Relaxed structures from a DFT study of Al(CH3CH(CH2)CH3)2(acac) adsorbed on Al/Ir-terminated IrAl(110)

They can include metastable forms and reference structures, such as a clean host or a free molecule. Learned potentials proposed many of the starting structures, and made any amorphous part.

A slab (Al57C13H25Ir56O2), relaxed in rev-vdW-DF2 with the first 56 atoms held:
153
Lattice="14.7277 0 0 -4.9092 12.1497 0 0 0 27.5" pbc="T T F"
Al 3.682 0 6
Al 11.046 0 6
Ir 1.227 0.868 6
Ir 8.591 0.868 6
Al 6.137 1.736 6
Al 13.5 1.736 6
Ir 3.682 2.603 6
Ir 11.046 2.603 6
Al 1.227 3.471 6
Al 8.591 3.471 6
Ir -1.227 4.339 6
Ir 6.137 4.339 6
Al 3.682 5.207 6
Al 11.046 5.207 6
Ir 1.227 6.075 6
Ir 8.591 6.075 6
Al -1.227 6.943 6
Al 6.137 6.943 6
Ir 3.682 7.811 6
Ir 11.046 7.811 6
Al 1.227 8.678 6
Al 8.591 8.678 6
Ir -1.227 9.546 6
Ir 6.137 9.546 6
Al -3.682 10.414 6
Al 3.682 10.414 6
Ir 1.227 11.282 6
Ir 8.591 11.282 6
Al 0 0 8.126
Al 7.364 0 8.126
Ir 4.909 0.868 8.126
Ir 12.273 0.868 8.126
Al 2.455 1.736 8.126
Al 9.819 1.736 8.126
Ir 0 2.603 8.126
Ir 7.364 2.603 8.126
Al 4.909 3.471 8.126
Al 12.273 3.471 8.126
Ir 2.455 4.339 8.126
Ir 9.819 4.339 8.126
Al 0 5.207 8.126
Al 7.364 5.207 8.126
Ir -2.455 6.075 8.126
Ir 4.909 6.075 8.126
Al 2.455 6.943 8.126
Al 9.819 6.943 8.126
Ir 0 7.811 8.126
Ir 7.364 7.811 8.126
Al -2.455 8.678 8.126
Al 4.909 8.678 8.126
Ir 2.455 9.546 8.126
Ir 9.819 9.546 8.126
Al 0 10.414 8.126
Al 7.364 10.414 8.126
Ir -2.455 11.282 8.126
Ir 4.909 11.282 8.126
Ir 1.213 0.884 10.24
Ir 8.586 0.869 10.191
Ir 3.692 2.603 10.199
Ir 11.056 2.581 10.204
Ir -1.202 4.315 10.221
Ir 6.137 4.34 10.19
Ir 1.229 6.069 10.197
Ir 8.582 6.085 10.186
Ir 3.678 7.813 10.193
Ir 11.04 7.825 10.198
Ir 6.126 9.54 10.192
Ir -1.234 9.56 10.19
Ir 1.219 11.298 10.201
Al 6.1 12.127 10.241
Al 3.689 0.007 10.259
Al 6.143 1.744 10.266
Al 13.539 1.746 10.278
Al 1.229 3.475 10.295
Al 8.596 3.482 10.251
Al 3.685 5.215 10.259
Al 11.041 5.218 10.261
Al 6.127 6.939 10.26
Al -1.223 6.952 10.259
Al 1.223 8.681 10.266
Al 8.588 8.693 10.269
Al -3.701 10.429 10.293
Al 3.671 10.409 10.258
Ir 8.558 11.324 10.255
Ir 4.926 0.881 12.298
Ir 12.193 0.998 12.273
Ir 7.376 2.635 12.264
Ir 2.482 4.362 12.275
Ir 9.783 4.36 12.267
Ir -2.452 6.115 12.266
Ir 4.901 6.084 12.276
Ir 0.012 7.808 12.272
Ir 7.339 7.787 12.269
Ir 9.809 9.547 12.309
Ir 2.451 9.559 12.272
Ir -2.397 11.286 12.332
Ir 4.899 11.267 12.264
Al 2.473 1.75 12.378
Al 12.21 3.584 12.391
Al 7.324 10.352 12.446
Al 7.372 0.008 12.462
Al 9.769 1.759 12.461
Ir -0.047 2.576 12.478
Al 4.931 3.502 12.479
Al 0.009 5.227 12.481
Al 7.342 5.215 12.537
Al 9.808 6.933 12.465
Al 2.464 6.966 12.523
Al -2.423 8.703 12.471
Al 4.886 8.667 12.53
Al 0.006 10.392 12.494
Al -4.776 12.064 12.888
O 8.239 12.073 13.886
H 4.963 0.873 14.311
C 12.683 1.146 14.349
C 13.717 2.215 14.447
H 9.943 9.429 14.364
C 0.393 1.907 14.618
O 0.732 0.563 14.695
H 13.357 3.123 14.945
Al -2.612 11.613 14.859
H 10.915 0.267 15.195
H 2.283 2.815 15.198
H 10.939 7.3 15.247
H 7.122 0.223 15.322
C 11.642 1.057 15.43
H 6.299 2.606 15.408
H 0.865 3.858 15.404
H 1.066 11.01 15.441
C 5.027 0.834 15.485
H 11.111 2.014 15.538
C 1.223 2.824 15.481
H 9.162 7.356 15.466
C 10.132 9.316 15.518
H 4.565 2.969 15.615
H -2.44 9.261 15.75
C 10.118 7.812 15.777
H 7.987 9.617 15.808
C -3.274 9.986 15.847
C 1.271 12.036 15.79
C 5.367 2.264 15.891
C 3.701 0.324 16.022
H 8.977 11.082 16.071
C 8.946 9.992 16.2
H 12.13 0.821 16.393
H 1.141 2.487 16.53
H 3.174 1.124 16.57
H -1.017 11.679 16.768
H 10.251 7.62 16.855
H -3.283 10.288 16.914
H 1.435 11.992 16.88
H 5.5 2.322 16.985
H 8.979 9.775 17.282

A slab (Al57C13H25Ir56O2), relaxed in rev-vdW-DF2 with the first 56 atoms held:
153
Lattice="14.7277 0 0 -4.9092 12.1497 0 0 0 27.5" pbc="T T F"
Al 3.682 0 6
Al 11.046 0 6
Ir 1.227 0.868 6
Ir 8.591 0.868 6
Al 6.137 1.736 6
Al 13.5 1.736 6
Ir 3.682 2.603 6
Ir 11.046 2.603 6
Al 1.227 3.471 6
Al 8.591 3.471 6
Ir -1.227 4.339 6
Ir 6.137 4.339 6
Al 3.682 5.207 6
Al 11.046 5.207 6
Ir 1.227 6.075 6
Ir 8.591 6.075 6
Al -1.227 6.943 6
Al 6.137 6.943 6
Ir 3.682 7.811 6
Ir 11.046 7.811 6
Al 1.227 8.678 6
Al 8.591 8.678 6
Ir -1.227 9.546 6
Ir 6.137 9.546 6
Al -3.682 10.414 6
Al 3.682 10.414 6
Ir 1.227 11.282 6
Ir 8.591 11.282 6
Al 0 0 8.126
Al 7.364 0 8.126
Ir 4.909 0.868 8.126
Ir 12.273 0.868 8.126
Al 2.455 1.736 8.126
Al 9.819 1.736 8.126
Ir 0 2.603 8.126
Ir 7.364 2.603 8.126
Al 4.909 3.471 8.126
Al 12.273 3.471 8.126
Ir 2.455 4.339 8.126
Ir 9.819 4.339 8.126
Al 0 5.207 8.126
Al 7.364 5.207 8.126
Ir -2.455 6.075 8.126
Ir 4.909 6.075 8.126
Al 2.455 6.943 8.126
Al 9.819 6.943 8.126
Ir 0 7.811 8.126
Ir 7.364 7.811 8.126
Al -2.455 8.678 8.126
Al 4.909 8.678 8.126
Ir 2.455 9.546 8.126
Ir 9.819 9.546 8.126
Al 0 10.414 8.126
Al 7.364 10.414 8.126
Ir -2.455 11.282 8.126
Ir 4.909 11.282 8.126
Ir 8.618 0.841 10.208
Ir 1.221 0.871 10.192
Ir 3.673 2.612 10.188
Ir 11.047 2.596 10.2
Ir -1.227 4.336 10.194
Ir 6.133 4.34 10.189
Ir 1.231 6.081 10.202
Ir 8.607 6.064 10.178
Al -1.23 6.934 10.249
Ir 11.051 7.813 10.189
Al 8.61 8.692 10.232
Ir -1.23 9.548 10.192
Ir 6.12 9.557 10.226
Ir 1.24 11.258 10.196
Ir 8.582 11.291 10.197
Al 3.674 0.005 10.258
Al 6.137 1.735 10.258
Al 13.497 1.737 10.263
Al 1.221 3.474 10.266
Al 8.598 3.461 10.257
Al 3.662 5.211 10.263
Al 11.054 5.203 10.268
Al 6.147 6.948 10.252
Ir 3.668 7.831 10.284
Al 1.226 8.667 10.275
Al -3.686 10.418 10.261
Al 3.672 10.4 10.315
Al 6.129 12.144 10.303
Ir -0.029 7.785 12.247
Ir 7.474 7.809 12.222
Ir 4.87 0.896 12.263
Ir 12.278 0.884 12.286
Ir -0.012 2.603 12.274
Ir 7.364 2.632 12.267
Ir 9.834 4.327 12.272
Ir 2.425 4.352 12.278
Ir -2.441 6.077 12.27
Ir 4.927 6.051 12.259
Ir 9.819 9.549 12.268
Ir -2.485 11.297 12.268
Al 7.303 0.1 12.418
Al 7.409 5.212 12.416
Al -0.097 10.459 12.438
Ir 4.801 11.225 12.417
Al 14.723 0.003 12.523
Al 2.424 1.749 12.517
Al 9.814 1.722 12.506
Al 4.891 3.453 12.457
Al 12.283 3.492 12.524
Al -0.004 5.197 12.525
Al 9.88 6.934 12.515
Al 5.063 8.618 12.538
Al -2.478 8.684 12.5
Ir 2.281 9.68 12.451
Al 7.379 10.447 12.455
Al 2.467 6.952 12.759
H 5.321 6.036 14.119
O 5.105 8.917 14.401
C 4.543 10.278 14.382
C 2.226 8.956 14.499
C 3.051 10.145 14.475
O 2.783 7.626 14.563
H 7.548 7.378 14.937
H 0.218 8.257 14.915
H 2.566 11.024 14.919
H 7.112 4.875 15.055
H 0.469 10 15.239
C 5.228 5.921 15.277
C 0.937 9.005 15.287
H 6.253 11.186 15.346
H 4.532 5.072 15.403
C 5.167 11.106 15.494
H 4.751 12.123 15.495
Al 4.347 7.666 15.581
C 6.632 5.574 15.78
C 7.52 6.814 15.889
H 8.559 6.547 16.144
H 1.157 8.771 16.343
H 4.974 10.646 16.478
H 7.145 7.497 16.672
H 5.962 3.902 17.019
H 2.352 6.112 17.003
C 6.571 4.815 17.109
H 7.581 4.524 17.432
C 4.017 8.341 17.411
H 3.264 9.154 17.419
H 4.949 8.811 17.781
H 6.131 5.441 17.902
C 2.289 6.557 18.01
H 1.449 7.271 18.004
H 4.38 6.483 18.448
C 3.589 7.255 18.421
H 2.03 5.752 18.714
C 3.46 7.826 19.837
H 2.676 8.6 19.868
H 4.402 8.291 20.165
H 3.192 7.046 20.567

A slab (Al57C13H25Ir56O2), relaxed in rev-vdW-DF2 with the first 56 atoms held:
153
Lattice="14.7277 0 0 -4.9092 12.1497 0 0 0 27.5" pbc="T T F"
Al 3.682 0 6
Al 11.046 0 6
Ir 1.227 0.868 6
Ir 8.591 0.868 6
Al 6.137 1.736 6
Al 13.5 1.736 6
Ir 3.682 2.603 6
Ir 11.046 2.603 6
Al 1.227 3.471 6
Al 8.591 3.471 6
Ir -1.227 4.339 6
Ir 6.137 4.339 6
Al 3.682 5.207 6
Al 11.046 5.207 6
Ir 1.227 6.075 6
Ir 8.591 6.075 6
Al -1.227 6.943 6
Al 6.137 6.943 6
Ir 3.682 7.811 6
Ir 11.046 7.811 6
Al 1.227 8.678 6
Al 8.591 8.678 6
Ir -1.227 9.546 6
Ir 6.137 9.546 6
Al -3.682 10.414 6
Al 3.682 10.414 6
Ir 1.227 11.282 6
Ir 8.591 11.282 6
Al 0 0 8.126
Al 7.364 0 8.126
Ir 4.909 0.868 8.126
Ir 12.273 0.868 8.126
Al 2.455 1.736 8.126
Al 9.819 1.736 8.126
Ir 0 2.603 8.126
Ir 7.364 2.603 8.126
Al 4.909 3.471 8.126
Al 12.273 3.471 8.126
Ir 2.455 4.339 8.126
Ir 9.819 4.339 8.126
Al 0 5.207 8.126
Al 7.364 5.207 8.126
Ir -2.455 6.075 8.126
Ir 4.909 6.075 8.126
Al 2.455 6.943 8.126
Al 9.819 6.943 8.126
Ir 0 7.811 8.126
Ir 7.364 7.811 8.126
Al -2.455 8.678 8.126
Al 4.909 8.678 8.126
Ir 2.455 9.546 8.126
Ir 9.819 9.546 8.126
Al 0 10.414 8.126
Al 7.364 10.414 8.126
Ir -2.455 11.282 8.126
Ir 4.909 11.282 8.126
Ir 1.237 0.848 10.181
Ir 8.59 0.863 10.204
Al 13.501 1.743 10.249
Ir 3.705 2.584 10.203
Ir 11.042 2.605 10.19
Ir -1.234 4.345 10.185
Ir 6.141 4.328 10.199
Ir 1.23 6.069 10.187
Ir 8.592 6.073 10.196
Ir 3.688 7.809 10.178
Ir 11.052 7.821 10.209
Ir 6.135 9.556 10.198
Al 3.697 10.422 10.241
Ir 1.209 11.286 10.225
Ir 8.59 11.285 10.19
Al 3.68 -0.001 10.308
Al 11.052 0.008 10.262
Al 6.13 1.729 10.302
Al 1.227 3.47 10.261
Al 8.588 3.471 10.264
Al 3.692 5.204 10.255
Al 11.039 5.21 10.259
Al -1.234 6.95 10.268
Al 6.136 6.937 10.264
Al 1.227 8.672 10.267
Al 8.582 8.667 10.25
Ir -1.242 9.567 10.297
Al -3.679 10.408 10.283
Ir 9.776 9.526 12.242
Ir 12.272 0.898 12.263
Ir -0.042 2.627 12.264
Ir 7.376 2.606 12.288
Ir 9.811 4.34 12.272
Ir 2.462 4.373 12.265
Ir 4.921 6.054 12.27
Ir 12.251 6.067 12.266
Ir 0.043 7.737 12.275
Ir 7.356 7.805 12.271
Ir 2.533 9.547 12.273
Ir 4.925 11.282 12.281
Al 7.348 0.013 12.427
Ir 4.807 0.837 12.418
Al 2.39 1.845 12.43
Ir -2.592 11.462 12.399
Al 14.655 0.041 12.456
Al 9.826 1.753 12.479
Al 4.913 3.457 12.511
Al 12.251 3.486 12.529
Al -0.013 5.175 12.484
Al 7.368 5.214 12.527
Al 9.804 6.927 12.507
Al 2.507 6.966 12.477
Al 4.925 8.644 12.498
Al 0.099 10.323 12.537
Al 7.357 10.415 12.466
Al -2.45 8.634 12.678
O -2.107 9.273 14.345
H 4.905 11.271 14.304
O 0.305 10.716 14.379
C -0.353 11.989 14.398
C -2.59 10.521 14.53
C -1.835 11.741 14.465
H 0.156 7.676 14.572
Al 2.048 10.047 14.752
H 2.544 0.434 14.922
H 10.103 9.862 14.867
H 1.459 5.612 15.203
H 7.857 0.311 15.323
C -3.881 10.543 15.318
H 6.049 1.067 15.414
H -4.315 11.549 15.407
C 5.021 0.719 15.548
H 2.712 7.691 15.459
H 4.742 9.078 15.484
C 4.716 11.269 15.452
H 10.068 1.251 15.591
H 4.375 1.605 15.625
C 0.547 7.557 15.646
C 3.214 11.435 15.637
H 11.509 0.205 15.701
H -0.247 5.519 15.729
C 1.861 8.327 15.771
H 6.33 9.829 15.774
C 0.707 6.054 15.878
C 10.446 0.292 15.982
C 5.249 9.934 15.959
H -3.654 10.161 16.33
H -1.5 7.657 16.41
H -0.636 9.21 16.443
H 4.951 0.15 16.495
C -0.52 8.126 16.58
H 2.982 11.389 16.722
H 2.044 8.557 16.841
H 1.044 5.866 16.911
H 5.081 9.85 17.046
H 10.38 0.333 17.082
H -0.218 7.936 17.624

A slab (Al57C13H25Ir56O2), relaxed in rev-vdW-DF2 with the first 56 atoms held:
153
Lattice="14.7277 0 0 -4.9092 12.1497 0 0 0 27.5" pbc="T T F"
Al 3.682 0 6
Al 11.046 0 6
Ir 1.227 0.868 6
Ir 8.591 0.868 6
Al 6.137 1.736 6
Al 13.5 1.736 6
Ir 3.682 2.603 6
Ir 11.046 2.603 6
Al 1.227 3.471 6
Al 8.591 3.471 6
Ir -1.227 4.339 6
Ir 6.137 4.339 6
Al 3.682 5.207 6
Al 11.046 5.207 6
Ir 1.227 6.075 6
Ir 8.591 6.075 6
Al -1.227 6.943 6
Al 6.137 6.943 6
Ir 3.682 7.811 6
Ir 11.046 7.811 6
Al 1.227 8.678 6
Al 8.591 8.678 6
Ir -1.227 9.546 6
Ir 6.137 9.546 6
Al -3.682 10.414 6
Al 3.682 10.414 6
Ir 1.227 11.282 6
Ir 8.591 11.282 6
Al 0 0 8.126
Al 7.364 0 8.126
Ir 4.909 0.868 8.126
Ir 12.273 0.868 8.126
Al 2.455 1.736 8.126
Al 9.819 1.736 8.126
Ir 0 2.603 8.126
Ir 7.364 2.603 8.126
Al 4.909 3.471 8.126
Al 12.273 3.471 8.126
Ir 2.455 4.339 8.126
Ir 9.819 4.339 8.126
Al 0 5.207 8.126
Al 7.364 5.207 8.126
Ir -2.455 6.075 8.126
Ir 4.909 6.075 8.126
Al 2.455 6.943 8.126
Al 9.819 6.943 8.126
Ir 0 7.811 8.126
Ir 7.364 7.811 8.126
Al -2.455 8.678 8.126
Al 4.909 8.678 8.126
Ir 2.455 9.546 8.126
Ir 9.819 9.546 8.126
Al 0 10.414 8.126
Al 7.364 10.414 8.126
Ir -2.455 11.282 8.126
Ir 4.909 11.282 8.126
Ir 1.229 0.882 10.191
Ir 8.588 0.885 10.225
Ir 3.685 2.602 10.199
Ir -1.237 4.336 10.208
Ir 6.148 4.302 10.203
Ir 1.226 6.074 10.195
Ir 8.608 6.054 10.191
Al -1.216 6.947 10.25
Ir 3.679 7.806 10.19
Ir 11.049 7.816 10.191
Ir 6.141 9.538 10.175
Ir -1.226 9.552 10.192
Al 3.665 10.4 10.232
Ir 1.224 11.289 10.195
Ir 8.594 11.291 10.192
Al 3.687 0.008 10.256
Al 6.143 1.737 10.299
Al 13.496 1.753 10.267
Ir 11.03 2.624 10.293
Al 1.228 3.482 10.27
Al 8.605 3.476 10.31
Al 3.682 5.2 10.253
Al 11.055 5.207 10.276
Al 6.13 6.936 10.26
Al 1.226 8.677 10.268
Al 8.592 8.681 10.253
Al -3.672 10.42 10.258
Al 6.135 12.146 10.266
Ir -2.422 6.101 12.248
Ir 4.873 11.178 12.227
Ir 4.899 0.864 12.284
Ir 12.308 0.851 12.288
Ir -0.005 2.635 12.281
Ir 2.464 4.356 12.276
Ir 4.863 6.072 12.267
Ir -0.007 7.816 12.27
Ir 7.347 7.838 12.261
Ir 2.456 9.542 12.271
Ir 9.819 9.576 12.261
Ir -2.431 11.304 12.263
Al 0.055 0.009 12.417
Ir 7.444 2.687 12.406
Ir 9.736 4.558 12.446
Al 7.271 5.288 12.413
Al 9.809 7.051 12.443
Al 7.347 10.393 12.441
Al 9.823 1.562 12.527
Al 2.456 1.767 12.502
Al 4.917 3.463 12.506
Al 0.015 5.222 12.506
Al 2.427 6.956 12.534
Al 4.885 8.628 12.537
Al -2.447 8.714 12.495
Al 0.01 10.399 12.519
Al 2.42 12.141 12.455
Al 12.236 3.475 12.736
H 12.724 0.537 14.228
O 9.498 1.622 14.38
C 8.411 2.614 14.366
O 11.495 3.39 14.54
C 9.038 3.975 14.466
C 10.432 4.358 14.494
H -0.156 2.177 14.913
H 8.369 4.723 14.911
H 11.758 6.016 14.924
H -4.577 11.711 15.077
C 12.339 0.524 15.321
H 6.977 1.311 15.328
C 10.822 5.574 15.302
H 10.037 6.346 15.285
H 7.031 11.648 15.428
Al 10.946 1.902 15.526
C 7.413 2.309 15.472
H 6.594 3.041 15.459
C -0.472 2.076 15.973
C 9.69 11.73 16.081
C 13.586 0.72 16.208
H -1.146 2.921 16.189
H 9.217 10.749 16.238
H 10.988 5.264 16.349
H 7.902 2.346 16.459
H 0.429 2.193 16.594
H -4.216 11.842 16.806
H 13.216 0.712 17.253
C 10.421 2.489 17.343
H 9.759 3.373 17.264
H 8.908 0.992 17.783
H 11.338 2.876 17.835
H 6.168 11.925 17.801
C 9.767 1.465 18.297
C 10.735 0.342 18.68
H 11.626 0.755 19.184
H 8.489 2.927 19.301
H 5.352 11.779 19.372
C 9.226 2.149 19.557
H 10.045 2.637 20.11
H 8.74 1.429 20.234
